Relaxed crystal structures

Mg4P6ON12 (I-43m), relaxed in r2SCAN:
{"group": "I-43m", "cell": {"a": 8.082}, "sites": [["Mg", "8c", 0.1485, 0.1485, 0.1485], ["P", "12d", 0.25, 0.5, 0], ["N", "24g", 0.139, 0.139, 0.4054], ["O", "2a", 0, 0, 0]]}

Mg4P6N12Te (I-43m), relaxed in r2SCAN:
{"group": "I-43m", "cell": {"a": 8.403}, "sites": [["Mg", "8c", 0.1875, 0.1875, 0.1875], ["P", "12d", 0.25, 0.5, 0], ["N", "24g", 0.145, 0.145, 0.4254], ["Te", "2a", 0, 0, 0]]}

Mg4B6O12S (I-43m), relaxed in r2SCAN:
{"group": "I-43m", "cell": {"a": 7.678}, "sites": [["Mg", "8c", 0.1802, 0.1802, 0.1802], ["B", "12d", 0.25, 0.5, 0], ["O", "24g", 0.1451, 0.1451, 0.4299], ["S", "2a", 0, 0, 0]]}

Mg4V6N12Te (I-43m), relaxed in r2SCAN:
{"group": "I-43m", "cell": {"a": 8.932}, "sites": [["Mg", "8c", 0.1817, 0.1817, 0.1817], ["V", "12d", 0.25, 0.5, 0], ["N", "24g", 0.1379, 0.1379, 0.4067], ["Te", "2a", 0, 0, 0]]}

Mg4B6O12Te (I-43m), relaxed in r2SCAN:
{"group": "I-43m", "cell": {"a": 7.807}, "sites": [["Mg", "8c", 0.1993, 0.1993, 0.1993], ["B", "12d", 0.25, 0.5, 0], ["O", "24g", 0.1478, 0.1478, 0.4401], ["Te", "2a", 0, 0, 0]]}

Mg4Si6O6N6Te (P-43m), relaxed in r2SCAN:
{"group": "P-43m", "cell": {"a": 8.57}, "sites": [["Mg", "4e", 0.1924, 0.1924, 0.1924], ["Mg", "4e", 0.6855, 0.6855, 0.6855], ["Si", "12h", 0.2442, 0.5, 0], ["N", "12i", 0.1513, 0.1513, 0.4215], ["O", "12i", 0.6376, 0.6376, 0.9202], ["Te", "1a", 0, 0, 0], ["Te", "1b", 0.5, 0.5, 0.5]]}

Mg4P6N12Te (P63mc), relaxed in r2SCAN:
{"group": "P6_3mc", "cell": {"a": 12.111, "c": 5.124}, "sites": [["P", "12d", 0.0772, 0.4126, 0.75], ["N", "6c", 0.1987, 0.8013, 0.6611], ["N", "6c", 0.4387, 0.5613, 0.7115], ["N", "12d", 0.0396, 0.3597, 0.0513], ["Mg", "2b", "1/3", "2/3", 0.6992], ["Mg", "6c", 0.2001, 0.7999, 0.2564], ["Te", "2b", "1/3", "2/3", 0.2011]]}

Mg4P6N12Te (R3m), relaxed in r2SCAN:
{"group": "R3m", "cell": {"a": 11.976, "c": 7.274}, "sites": [["Te", "3a", 0, 0, 0.9621], ["Mg", "3a", 0, 0, 0.5481], ["Mg", "9b", 0.1281, 0.8719, 0.8753], ["P", "18c", 0.0001, 0.7493, 0.4997], ["N", "9b", 0.0951, 0.9049, 0.4813], ["N", "9b", 0.1906, 0.8094, 0.095], ["N", "18c", 0.7109, 0.9962, 0.7157]]}
